Relaxed structures from a DFT study of Mn at the coincidence interface of Cu(001) with TiN(001)

They can include metastable forms and reference structures, such as a clean host or a free molecule. Learned potentials proposed many of the starting structures, and made any amorphous part.

A slab (Cu104MnN36Ti36, net moment 4.6 μB), relaxed in r2SCAN with the first 31 atoms held:
177
Lattice="-7.5849 5.0566 0 -5.0566 -7.5849 0 0 0 35.75" pbc="T T F"
Ti -5.434 -5.484 12.796
N -3.381 -5.057 12.801
Ti -8.009 -3.838 12.8
Ti -3.754 -2.96 12.795
Ti -10.541 -2.147 12.797
Ti -6.322 -1.265 12.835
Ti -2.104 -0.383 12.797
N -0.001 -0.001 12.756
Ti -8.89 0.43 12.795
Ti -4.635 1.309 12.8
N -2.529 1.681 12.799
N -9.263 2.527 12.801
Ti -7.211 2.954 12.796
N -5.06 3.374 12.799
N -5.921 -3.395 12.881
N -8.451 -1.667 12.879
N -4.193 -0.863 12.879
N -6.724 0.865 12.881
Cu -6.232 -3.709 14.977
Cu -8.767 -1.352 14.977
Cu -3.877 -1.178 14.977
Cu -6.413 1.179 14.977
Cu -6.346 -6.317 15.24
Cu -1.272 -1.289 15.243
Cu -11.373 -1.241 15.243
Cu -6.299 3.787 15.24
Cu -8.835 -3.83 15.317
Cu -3.756 -3.778 15.316
Cu -8.888 1.248 15.316
Cu -3.809 1.3 15.317
Cu -6.322 -1.265 15.42
N -5.481 -5.48 6.498
N -8.008 -3.792 6.499
N -3.796 -2.951 6.499
N -10.537 -2.108 6.498
N -6.323 -1.265 6.51
N -2.108 -0.423 6.498
N -8.849 0.42 6.499
N -4.637 1.261 6.5
N -7.164 2.949 6.497
Ti -1.691 -2.53 6.649
Ti -10.955 0 6.649
Ti -0.002 -0.001 6.64
Ti -2.531 1.688 6.649
Ti -5.058 3.367 6.649
Ti -5.899 -3.368 6.661
Ti -8.425 -1.689 6.661
Ti -4.22 -0.841 6.661
Ti -6.746 0.838 6.661
N -5.9 -3.369 8.628
N -1.689 -2.529 8.605
N -8.426 -1.688 8.629
N -4.219 -0.843 8.629
N -10.956 -0.002 8.605
N -0.002 -0.001 8.594
N -6.745 0.838 8.628
N -2.53 1.686 8.606
N -5.059 3.368 8.606
Ti -5.478 -5.475 8.655
Ti -8.005 -3.792 8.66
Ti -3.796 -2.948 8.66
Ti -10.532 -2.11 8.656
Ti -6.323 -1.266 8.674
Ti -2.114 -0.421 8.656
Ti -8.85 0.417 8.66
Ti -4.64 1.262 8.66
Ti -7.167 2.944 8.655
Ti -5.904 -3.371 10.73
Ti -1.688 -2.527 10.706
Ti -8.428 -1.686 10.731
Ti -4.218 -0.844 10.731
Ti -10.957 -0.005 10.707
Ti -0.002 -0.001 10.709
Ti -6.742 0.84 10.73
Ti -2.529 1.685 10.707
Ti -5.06 3.369 10.707
N -5.477 -5.478 10.764
N -8.006 -3.792 10.775
N -3.797 -2.949 10.774
N -10.535 -2.111 10.765
N -6.323 -1.265 10.804
N -2.111 -0.42 10.765
N -8.849 0.419 10.773
N -4.639 1.261 10.776
N -7.169 2.947 10.764
Cu -7.554 -5.036 17
Cu -5.082 -5.043 16.961
Cu -7.583 -2.554 16.998
Cu -10.1 -2.506 16.961
Cu -5.033 -2.526 16.998
Cu -2.552 -2.497 17.001
Cu -10.094 -0.032 17.001
Cu -7.612 -0.004 16.998
Cu -5.061 0.023 17.001
Cu -2.545 -0.024 16.963
Cu -0.002 -0.001 16.987
Cu -7.564 2.513 16.961
Cu -5.091 2.505 17.001
Cu -6.325 -6.327 18.769
Cu -8.862 -3.797 18.777
Cu -6.313 -3.789 18.789
Cu -3.792 -3.806 18.776
Cu -11.386 -1.262 18.767
Cu -8.847 -1.275 18.786
Cu -6.323 -1.266 18.783
Cu -3.798 -1.255 18.791
Cu -1.26 -1.268 18.772
Cu -8.855 1.276 18.777
Cu -6.334 1.259 18.789
Cu -3.782 1.268 18.779
Cu -6.32 3.798 18.768
Cu -5.056 -7.584 20.568
Cu -7.583 -5.055 20.571
Cu -5.059 -5.064 20.571
Cu -10.123 -2.525 20.567
Cu -7.591 -2.534 20.573
Cu -5.053 -2.533 20.574
Cu -2.533 -2.53 20.571
Cu -10.114 -0.005 20.569
Cu -7.596 0 20.572
Cu -5.059 0.006 20.571
Cu -2.522 -0.002 20.57
Cu -7.583 2.535 20.569
Cu -5.061 2.528 20.569
Cu -6.328 -1.264 22.344
Cu -6.32 -6.324 22.361
Cu -8.859 -3.791 22.354
Cu -6.323 -3.792 22.358
Cu -3.791 -3.802 22.36
Cu -11.378 -1.267 22.367
Cu -8.856 -1.269 22.364
Cu -3.793 -1.263 22.352
Cu -1.26 -1.266 22.353
Cu -8.852 1.265 22.352
Cu -6.326 1.268 22.356
Cu -3.793 1.267 22.351
Cu -6.321 3.795 22.365
Cu -7.595 -5.054 24.138
Cu -5.059 -5.06 24.146
Cu -7.59 -2.527 24.148
Cu -5.054 -2.525 24.131
Cu -2.522 -2.526 24.142
Cu -7.593 0 24.141
Cu -5.062 0.001 24.132
Cu -2.529 -0.003 24.135
Cu -10.114 -2.532 24.166
Cu -10.108 -0.001 24.155
Cu -7.59 2.526 24.152
Cu -5.064 2.529 24.152
Cu -7.587 5.05 24.157
Cu -6.337 -6.317 25.935
Cu -6.312 -3.796 25.917
Cu -3.785 -3.792 25.927
Cu -11.379 -1.27 25.944
Cu -6.315 -1.264 25.919
Cu -3.786 -1.264 25.926
Cu -6.341 1.249 25.933
Cu -3.8 1.252 25.92
Cu -8.858 -3.787 25.959
Cu -8.861 -1.266 25.972
Cu -1.257 -1.25 25.953
Cu -8.859 1.266 25.958
Cu -6.318 3.8 25.973
Cu -7.621 -5.034 27.679
Cu -5.118 -5.016 27.673
Cu -7.481 -2.526 27.665
Cu -5.004 -2.534 27.667
Cu -2.506 -2.486 27.683
Cu -7.604 -0.01 27.687
Cu -5.082 -0.048 27.669
Cu -2.574 0.024 27.68
Cu -0.069 0.006 27.738
Cu -10.135 0.067 27.739
Cu -5.062 2.427 27.665
Cu -7.57 2.533 27.692
Mn -10.06 -2.58 27.935
Cu -11.518 -1.134 29.329

A slab (Cu104MnN36Ti36, net moment 4.7 μB), relaxed in r2SCAN with the first 31 atoms held:
177
Lattice="-7.5849 5.0566 0 -5.0566 -7.5849 0 0 0 35.75" pbc="T T F"
Ti -5.434 -5.484 12.796
N -3.381 -5.057 12.801
Ti -8.009 -3.838 12.8
Ti -3.754 -2.96 12.795
Ti -10.541 -2.147 12.797
Ti -6.322 -1.265 12.835
Ti -2.104 -0.383 12.797
N -0.001 -0.001 12.756
Ti -8.89 0.43 12.795
Ti -4.635 1.309 12.8
N -2.529 1.681 12.799
N -9.263 2.527 12.801
Ti -7.211 2.954 12.796
N -5.06 3.374 12.799
N -5.921 -3.395 12.881
N -8.451 -1.667 12.879
N -4.193 -0.863 12.879
N -6.724 0.865 12.881
Cu -6.232 -3.709 14.977
Cu -8.767 -1.352 14.977
Cu -3.877 -1.178 14.977
Cu -6.413 1.179 14.977
Cu -6.346 -6.317 15.24
Cu -1.272 -1.289 15.243
Cu -11.373 -1.241 15.243
Cu -6.299 3.787 15.24
Cu -8.835 -3.83 15.317
Cu -3.756 -3.778 15.316
Cu -8.888 1.248 15.316
Cu -3.809 1.3 15.317
Cu -6.322 -1.265 15.42
N -5.481 -5.479 6.497
N -8.009 -3.791 6.499
N -3.796 -2.95 6.499
N -10.538 -2.107 6.498
N -6.323 -1.265 6.51
N -2.108 -0.423 6.498
N -8.85 0.421 6.499
N -4.637 1.262 6.5
N -7.165 2.95 6.497
Ti -7.588 -5.896 6.649
Ti -3.37 -5.056 6.648
Ti -1.691 -2.529 6.649
Ti -0.002 0 6.64
Ti -5.058 3.368 6.649
Ti -5.899 -3.367 6.661
Ti -8.425 -1.688 6.661
Ti -4.22 -0.841 6.661
Ti -6.746 0.839 6.661
N -3.371 -5.058 8.605
N -5.9 -3.368 8.628
N -1.689 -2.528 8.605
N -8.426 -1.687 8.629
N -4.219 -0.842 8.629
N -0.002 0 8.594
N -6.745 0.839 8.628
N -2.53 1.687 8.606
N -5.059 3.369 8.606
Ti -5.478 -5.474 8.655
Ti -8.005 -3.791 8.66
Ti -3.796 -2.947 8.66
Ti -10.532 -2.109 8.656
Ti -6.323 -1.265 8.674
Ti -2.114 -0.42 8.656
Ti -8.85 0.418 8.66
Ti -4.64 1.262 8.66
Ti -7.167 2.945 8.655
Ti -5.904 -3.371 10.73
Ti -1.688 -2.526 10.706
Ti -8.428 -1.686 10.731
Ti -4.217 -0.844 10.731
Ti -10.957 -0.004 10.706
Ti -0.002 -0.001 10.709
Ti -6.742 0.841 10.73
Ti -2.529 1.685 10.707
Ti -5.06 3.37 10.707
N -5.477 -5.478 10.764
N -8.006 -3.791 10.775
N -3.797 -2.949 10.773
N -10.535 -2.11 10.765
N -6.323 -1.265 10.804
N -2.111 -0.419 10.765
N -8.849 0.419 10.773
N -4.639 1.261 10.776
N -7.169 2.948 10.764
Cu -7.554 -5.036 16.999
Cu -5.082 -5.043 16.961
Cu -7.584 -2.554 16.998
Cu -10.1 -2.507 16.962
Cu -5.034 -2.527 16.999
Cu -2.552 -2.498 17.001
Cu -10.094 -0.033 17.002
Cu -7.613 -0.004 16.998
Cu -5.062 0.024 17.001
Cu -2.546 -0.025 16.962
Cu -0.003 -0.002 16.988
Cu -7.564 2.512 16.961
Cu -5.091 2.505 17.001
Cu -6.326 -6.328 18.769
Cu -8.863 -3.797 18.777
Cu -6.314 -3.79 18.788
Cu -3.792 -3.807 18.776
Cu -11.386 -1.263 18.769
Cu -8.848 -1.276 18.788
Cu -6.325 -1.267 18.783
Cu -3.799 -1.256 18.789
Cu -1.26 -1.27 18.77
Cu -8.856 1.275 18.778
Cu -6.336 1.259 18.789
Cu -3.783 1.268 18.777
Cu -6.321 3.797 18.77
Cu -7.584 -5.058 20.57
Cu -5.062 -5.066 20.57
Cu -10.125 -2.527 20.57
Cu -7.59 -2.537 20.575
Cu -5.053 -2.533 20.573
Cu -2.535 -2.529 20.57
Cu -10.116 -0.005 20.57
Cu -7.596 -0.001 20.573
Cu -5.058 0.004 20.568
Cu -2.524 -0.005 20.567
Cu -0.004 -0.001 20.568
Cu -7.586 2.534 20.573
Cu -5.062 2.525 20.57
Cu -6.321 -1.266 22.344
Cu -6.328 -6.327 22.366
Cu -8.856 -3.799 22.352
Cu -6.322 -3.798 22.357
Cu -3.795 -3.797 22.359
Cu -11.388 -1.267 22.363
Cu -8.855 -1.27 22.359
Cu -3.794 -1.262 22.358
Cu -1.27 -1.263 22.36
Cu -8.856 1.269 22.352
Cu -6.323 1.262 22.355
Cu -3.789 1.258 22.353
Cu -6.327 3.793 22.363
Cu -5.068 -5.058 24.148
Cu -10.116 -2.535 24.14
Cu -7.582 -2.535 24.135
Cu -5.057 -2.525 24.14
Cu -10.116 0 24.14
Cu -7.587 -0.003 24.132
Cu -7.593 2.525 24.142
Cu -5.058 2.517 24.14
Cu -7.594 -5.059 24.154
Cu -2.534 -2.522 24.154
Cu -5.057 -0.002 24.151
Cu -2.537 -0.002 24.165
Cu -0.011 -0.006 24.16
Cu -8.858 -3.781 25.933
Cu -6.312 -3.787 25.942
Cu -3.806 -3.809 25.934
Cu -11.377 -1.271 25.916
Cu -8.853 -1.27 25.926
Cu -6.329 -1.265 25.924
Cu -8.863 1.251 25.928
Cu -6.339 1.266 25.932
Cu -6.311 3.78 25.932
Cu -6.333 -6.322 25.962
Cu -3.792 -1.261 25.966
Cu -1.267 -1.259 25.967
Cu -3.796 1.258 25.967
Cu -5.099 -5.053 27.72
Cu -7.608 -4.975 27.674
Cu -10.06 -2.566 27.713
Cu -2.528 -2.592 27.671
Cu -7.557 -2.487 27.675
Cu -5.04 -2.52 27.686
Cu -10.114 -0.016 27.695
Cu -7.622 0.014 27.671
Cu -5.137 -0.009 27.673
Cu -7.598 2.524 27.683
Cu -5.061 2.501 27.685
Cu -7.539 5.02 27.688
Mn -2.535 0.008 27.932
Cu -11.379 -1.287 29.26

A slab (Cu104MnN36Ti36, net moment 4.7 μB), relaxed in r2SCAN with the first 31 atoms held:
177
Lattice="-7.5849 5.0566 0 -5.0566 -7.5849 0 0 0 35.75" pbc="T T F"
Ti -5.434 -5.484 12.796
N -3.381 -5.057 12.801
Ti -8.009 -3.838 12.8
Ti -3.754 -2.96 12.795
Ti -10.541 -2.147 12.797
Ti -6.322 -1.265 12.835
Ti -2.104 -0.383 12.797
N -0.001 -0.001 12.756
Ti -8.89 0.43 12.795
Ti -4.635 1.309 12.8
N -2.529 1.681 12.799
N -9.263 2.527 12.801
Ti -7.211 2.954 12.796
N -5.06 3.374 12.799
N -5.921 -3.395 12.881
N -8.451 -1.667 12.879
N -4.193 -0.863 12.879
N -6.724 0.865 12.881
Cu -6.232 -3.709 14.977
Cu -8.767 -1.352 14.977
Cu -3.877 -1.178 14.977
Cu -6.413 1.179 14.977
Cu -6.346 -6.317 15.24
Cu -1.272 -1.289 15.243
Cu -11.373 -1.241 15.243
Cu -6.299 3.787 15.24
Cu -8.835 -3.83 15.317
Cu -3.756 -3.778 15.316
Cu -8.888 1.248 15.316
Cu -3.809 1.3 15.317
Cu -6.322 -1.265 15.42
N -5.481 -5.479 6.498
N -8.009 -3.791 6.499
N -3.796 -2.949 6.499
N -10.538 -2.106 6.498
N -6.323 -1.264 6.51
N -2.108 -0.422 6.498
N -8.85 0.422 6.499
N -4.637 1.263 6.5
N -7.165 2.951 6.497
Ti -7.588 -5.895 6.649
Ti -3.37 -5.055 6.648
Ti -1.691 -2.528 6.649
Ti -0.002 0.001 6.64
Ti -5.058 3.369 6.649
Ti -5.899 -3.366 6.661
Ti -8.425 -1.687 6.661
Ti -4.22 -0.84 6.661
Ti -6.746 0.839 6.661
N -3.371 -5.057 8.605
N -5.9 -3.368 8.628
N -1.689 -2.527 8.605
N -8.426 -1.687 8.629
N -4.219 -0.841 8.629
N -0.002 0 8.594
N -6.745 0.84 8.628
N -2.53 1.687 8.606
N -5.059 3.37 8.606
Ti -5.478 -5.473 8.655
Ti -8.005 -3.791 8.66
Ti -3.796 -2.946 8.66
Ti -10.532 -2.108 8.656
Ti -6.323 -1.264 8.674
Ti -2.114 -0.42 8.656
Ti -8.85 0.419 8.66
Ti -4.64 1.263 8.66
Ti -7.167 2.945 8.655
Ti -5.904 -3.37 10.73
Ti -1.688 -2.526 10.706
Ti -8.428 -1.685 10.731
Ti -4.217 -0.844 10.731
Ti -10.957 -0.004 10.706
Ti -0.002 0 10.709
Ti -6.742 0.841 10.73
Ti -2.529 1.686 10.707
Ti -5.06 3.37 10.707
N -5.477 -5.477 10.764
N -8.006 -3.791 10.775
N -3.797 -2.949 10.773
N -10.535 -2.11 10.765
N -6.323 -1.264 10.804
N -2.111 -0.419 10.765
N -8.849 0.419 10.773
N -4.639 1.262 10.776
N -7.169 2.948 10.764
Cu -7.555 -5.037 16.999
Cu -5.082 -5.044 16.962
Cu -7.585 -2.555 16.998
Cu -10.101 -2.507 16.962
Cu -5.035 -2.528 16.999
Cu -2.552 -2.499 17.001
Cu -10.094 -0.033 17.002
Cu -7.613 -0.005 16.998
Cu -5.062 0.023 17.001
Cu -2.546 -0.025 16.962
Cu -0.003 -0.002 16.988
Cu -7.564 2.512 16.96
Cu -5.092 2.504 17.001
Cu -6.327 -6.33 18.771
Cu -8.863 -3.799 18.777
Cu -6.315 -3.792 18.788
Cu -3.793 -3.809 18.777
Cu -11.387 -1.265 18.769
Cu -8.849 -1.278 18.788
Cu -6.325 -1.269 18.782
Cu -3.799 -1.258 18.789
Cu -1.261 -1.272 18.771
Cu -8.856 1.274 18.777
Cu -6.337 1.257 18.788
Cu -3.783 1.266 18.778
Cu -6.321 3.796 18.771
Cu -7.587 -5.059 20.573
Cu -5.063 -5.067 20.57
Cu -10.124 -2.529 20.57
Cu -7.591 -2.538 20.576
Cu -5.055 -2.534 20.571
Cu -2.536 -2.532 20.573
Cu -10.115 -0.007 20.57
Cu -7.597 -0.004 20.571
Cu -5.061 0.002 20.567
Cu -2.526 -0.007 20.569
Cu -0.004 -0.004 20.57
Cu -7.586 2.53 20.573
Cu -5.063 2.522 20.569
Cu -6.323 -1.266 22.348
Cu -6.33 -6.328 22.362
Cu -8.859 -3.801 22.353
Cu -6.323 -3.795 22.358
Cu -3.797 -3.799 22.359
Cu -11.384 -1.269 22.359
Cu -8.852 -1.271 22.363
Cu -3.802 -1.264 22.358
Cu -1.27 -1.269 22.356
Cu -8.853 1.261 22.353
Cu -6.325 1.256 22.358
Cu -3.797 1.255 22.354
Cu -6.324 3.785 22.362
Cu -7.6 -5.061 24.142
Cu -5.067 -5.06 24.142
Cu -10.115 -2.537 24.142
Cu -7.581 -2.535 24.142
Cu -2.535 -2.527 24.143
Cu -10.115 -0.002 24.14
Cu -0.009 -0.011 24.142
Cu -7.592 2.514 24.144
Cu -5.063 -2.526 24.151
Cu -7.584 -0.006 24.151
Cu -5.064 -0.006 24.165
Cu -2.541 -0.008 24.152
Cu -5.062 2.513 24.152
Cu -6.324 -6.331 25.924
Cu -8.853 -3.78 25.939
Cu -6.33 -3.818 25.939
Cu -3.803 -3.806 25.925
Cu -11.384 -1.27 25.915
Cu -8.859 -1.268 25.926
Cu -1.252 -1.275 25.94
Cu -8.875 1.261 25.941
Cu -6.322 3.791 25.925
Cu -6.319 -1.271 25.966
Cu -3.8 -1.263 25.966
Cu -6.329 1.248 25.966
Cu -3.807 1.257 25.965
Cu -7.623 -5.067 27.685
Cu -5.115 -5.091 27.702
Cu -5.052 -2.607 27.674
Cu -10.07 -2.509 27.703
Cu -7.56 -2.532 27.686
Cu -2.539 -2.504 27.686
Cu -10.148 0.042 27.703
Cu -7.663 -0.018 27.675
Cu -2.465 0.004 27.675
Cu -7.588 2.491 27.687
Cu -5.074 2.591 27.672
Cu -7.565 4.999 27.7
Mn -5.064 -0.007 27.926
Cu -11.388 -1.273 29.26

A slab (Cu105MnN36Ti36, net moment 4.2 μB), relaxed in r2SCAN with the first 31 atoms held:
178
Lattice="-7.5849 5.0566 0 -5.0566 -7.5849 0 0 0 35.75" pbc="T T F"
Ti -5.434 -5.484 12.796
N -3.381 -5.057 12.801
Ti -8.009 -3.838 12.8
Ti -3.754 -2.96 12.795
Ti -10.541 -2.147 12.797
Ti -6.322 -1.265 12.835
Ti -2.104 -0.383 12.797
N -0.001 -0.001 12.756
Ti -8.89 0.43 12.795
Ti -4.635 1.309 12.8
N -2.529 1.681 12.799
N -9.263 2.527 12.801
Ti -7.211 2.954 12.796
N -5.06 3.374 12.799
N -5.921 -3.395 12.881
N -8.451 -1.667 12.879
N -4.193 -0.863 12.879
N -6.724 0.865 12.881
Cu -6.232 -3.709 14.977
Cu -8.767 -1.352 14.977
Cu -3.877 -1.178 14.977
Cu -6.413 1.179 14.977
Cu -6.346 -6.317 15.24
Cu -1.272 -1.289 15.243
Cu -11.373 -1.241 15.243
Cu -6.299 3.787 15.24
Cu -8.835 -3.83 15.317
Cu -3.756 -3.778 15.316
Cu -8.888 1.248 15.316
Cu -3.809 1.3 15.317
Cu -6.322 -1.265 15.42
Mn -8.829 0.413 4.535
N -5.481 -5.481 6.501
N -8.007 -3.794 6.502
N -3.815 -2.939 6.519
N -10.552 -2.127 6.518
N -6.304 -1.278 6.531
N -2.108 -0.423 6.501
N -8.851 0.42 6.515
N -4.635 1.261 6.503
N -7.151 2.969 6.518
Ti -3.433 -5.068 6.61
Ti -1.707 -2.473 6.609
Ti -8.409 -1.747 6.619
Ti -6.683 0.845 6.618
Ti -2.531 1.687 6.649
Ti -7.574 5.045 6.644
Ti -5.891 -3.356 6.665
Ti -4.228 -0.856 6.665
Ti -5.069 3.375 6.652
N -3.374 -5.06 8.597
N -5.899 -3.368 8.632
N -1.689 -2.527 8.598
N -8.425 -1.69 8.619
N -4.22 -0.845 8.632
N -0.001 -0.002 8.596
Ti -8.85 0.418 8.587
N -6.742 0.838 8.619
N -2.53 1.685 8.606
N -5.06 3.369 8.608
Ti -5.48 -5.475 8.66
Ti -8.005 -3.794 8.664
Ti -3.778 -2.96 8.662
Ti -10.519 -2.093 8.656
Ti -6.339 -1.255 8.676
Ti -2.114 -0.422 8.661
Ti -4.64 1.262 8.664
Ti -7.179 2.925 8.655
Ti -5.903 -3.37 10.731
Ti -1.688 -2.529 10.71
Ti -8.429 -1.683 10.736
Ti -4.218 -0.845 10.733
Ti -10.954 -0.004 10.711
Ti -6.746 0.84 10.736
Ti -2.528 1.685 10.706
Ti -5.06 3.37 10.709
Ti -7.585 5.054 10.711
N -5.474 -5.478 10.763
N -8.007 -3.789 10.774
N -3.797 -2.949 10.773
N -10.535 -2.111 10.764
N -6.322 -1.265 10.804
N -2.11 -0.423 10.765
N -8.848 0.418 10.763
N -4.642 1.261 10.775
N -7.168 2.948 10.763
Cu -7.556 -5.037 17
Cu -5.083 -5.044 16.962
Cu -7.585 -2.555 16.998
Cu -10.101 -2.508 16.962
Cu -5.035 -2.528 16.999
Cu -2.553 -2.499 17.001
Cu -10.095 -0.034 17.002
Cu -7.613 -0.005 16.999
Cu -5.062 0.022 17.002
Cu -2.547 -0.026 16.963
Cu -0.004 -0.003 16.988
Cu -7.565 2.511 16.961
Cu -5.092 2.504 17.001
Cu -6.328 -6.331 18.77
Cu -8.864 -3.8 18.777
Cu -6.316 -3.792 18.789
Cu -3.794 -3.809 18.777
Cu -11.388 -1.265 18.768
Cu -8.849 -1.279 18.788
Cu -6.326 -1.27 18.784
Cu -3.801 -1.259 18.791
Cu -1.263 -1.272 18.772
Cu -8.857 1.273 18.779
Cu -6.337 1.256 18.79
Cu -3.785 1.265 18.779
Cu -6.323 3.794 18.77
Cu -7.587 -5.06 20.573
Cu -5.064 -5.069 20.569
Cu -10.127 -2.53 20.569
Cu -7.593 -2.54 20.576
Cu -5.056 -2.538 20.573
Cu -2.538 -2.534 20.573
Cu -10.118 -0.009 20.569
Cu -7.6 -0.006 20.573
Cu -5.062 0 20.57
Cu -2.526 -0.008 20.571
Cu -0.004 -0.004 20.569
Cu -7.588 2.53 20.573
Cu -5.065 2.523 20.571
Cu -6.329 -1.271 22.345
Cu -6.325 -6.328 22.364
Cu -8.861 -3.798 22.355
Cu -6.324 -3.8 22.36
Cu -3.798 -3.806 22.361
Cu -11.386 -1.27 22.365
Cu -8.859 -1.274 22.365
Cu -3.8 -1.27 22.355
Cu -1.268 -1.271 22.358
Cu -8.859 1.259 22.355
Cu -6.33 1.258 22.355
Cu -3.795 1.258 22.351
Cu -6.327 3.79 22.364
Cu -7.597 -5.061 24.146
Cu -7.588 -2.538 24.145
Cu -5.064 -2.533 24.143
Cu -2.536 -2.533 24.146
Cu -7.591 -0.009 24.143
Cu -5.066 -0.008 24.142
Cu -2.538 -0.008 24.144
Cu -7.595 2.516 24.147
Cu -5.065 2.516 24.143
Cu -5.066 -5.062 24.156
Cu -10.12 -2.538 24.156
Cu -10.118 -0.006 24.155
Cu -0.01 -0.009 24.156
Cu -6.332 -6.327 25.942
Cu -8.863 -3.797 25.946
Cu -6.325 -3.804 25.946
Cu -3.8 -3.8 25.944
Cu -11.386 -1.272 25.939
Cu -8.855 -1.275 25.944
Cu -6.328 -1.274 25.939
Cu -3.801 -1.27 25.939
Cu -1.269 -1.269 25.946
Cu -8.862 1.251 25.947
Cu -6.332 1.252 25.939
Cu -3.802 1.256 25.938
Cu -6.329 3.782 25.943
Cu -7.608 -5.063 27.676
Cu -5.093 -5.04 27.707
Cu -10.097 -2.562 27.707
Cu -7.58 -2.54 27.677
Cu -5.06 -2.526 27.676
Cu -2.535 -2.523 27.676
Cu -10.099 0.017 27.707
Cu -7.584 -0.013 27.677
Cu -5.066 -0.008 27.674
Cu -2.548 -0.005 27.677
Cu -0.034 -0.036 27.704
Cu -7.596 2.506 27.678
Cu -5.071 2.508 27.675
Cu -11.391 -1.274 29.242
